Relaxed surfaces of Zr2N2S (P63/mmc)

Miller indices refer to the conventional cell with roughly a = 3.6 Å, c = 12.9 Å. A slab's termination, or an adsorbate's site, needn't be the most stable one. Unless it was free, the lattice is the bulk crystal's, which may come from another functional.

A (0001) slab (8 N, 4 S and 8 Zr atoms), relaxed in r2SCAN:
20
Lattice="3.6171 0 0 0 6.265 0 0 0 27.8703" pbc="T T F"
S 0 6.161 7.687
Zr 1.809 0.909 9.292
Zr 0 4.267 9.519
N 0 2.2 9.67
N 1.809 5.173 9.943
N 1.809 1.063 11.52
N 0 4.191 11.659
Zr 0 2.097 11.942
Zr 1.809 5.245 12.105
S 0 0.019 13.935
S 1.809 3.151 13.935
Zr 0 2.113 15.765
Zr 1.809 5.229 15.928
N 1.809 1.058 16.211
N 0 4.196 16.351
N 0 2.041 17.927
N 1.809 5.333 18.2
Zr 1.809 1.135 18.352
Zr 0 4.041 18.579
S 1.809 3.028 20.184

A (0001) slab (4 N, 2 S and 4 Zr atoms), relaxed in r2SCAN:
10
Lattice="3.6171 0 0 -1.8085 3.1325 0 0 0 26.1287" pbc="T T F"
N 1.809 1.044 7.449
Zr 0 2.088 7.965
S 0 0 9.848
Zr 0 2.088 11.75
N 1.809 1.044 12.194
N 0 2.088 13.935
Zr 1.809 1.044 14.378
S 0 0 16.28
Zr 1.809 1.044 18.163
N 0 2.088 18.68

A (10-10) slab (16 N, 8 S and 16 Zr atoms), relaxed in r2SCAN:
40
Lattice="3.6171 0 0 0 12.8703 0 0 0 27.53" pbc="T T F"
S 0 3.218 7.446
N 1.809 7.021 8.493
N 1.809 12.284 8.493
Zr 1.809 1.452 8.665
Zr 1.809 4.983 8.665
Zr 0 7.532 9.482
Zr 0 11.773 9.482
N 0 1.031 9.686
N 0 5.404 9.686
S 1.809 9.653 10.314
S 1.809 3.218 10.78
N 0 7.271 11.624
N 0 12.034 11.624
Zr 0 1.35 11.773
Zr 0 5.086 11.773
Zr 1.809 7.733 12.641
Zr 1.809 11.572 12.641
N 1.809 0.882 12.779
N 1.809 5.553 12.779
S 0 9.653 13.635
S 0 3.218 13.895
N 1.809 7.317 14.751
N 1.809 11.988 14.751
Zr 1.809 1.298 14.889
Zr 1.809 5.137 14.889
Zr 0 7.785 15.757
Zr 0 11.521 15.757
N 0 0.836 15.906
N 0 5.599 15.906
S 1.809 9.653 16.75
S 1.809 3.218 17.216
N 0 7.466 17.844
N 0 11.839 17.844
Zr 0 1.097 18.048
Zr 0 5.338 18.048
Zr 1.809 7.887 18.865
Zr 1.809 11.418 18.865
N 1.809 0.586 19.037
N 1.809 5.849 19.037
S 0 9.653 20.084
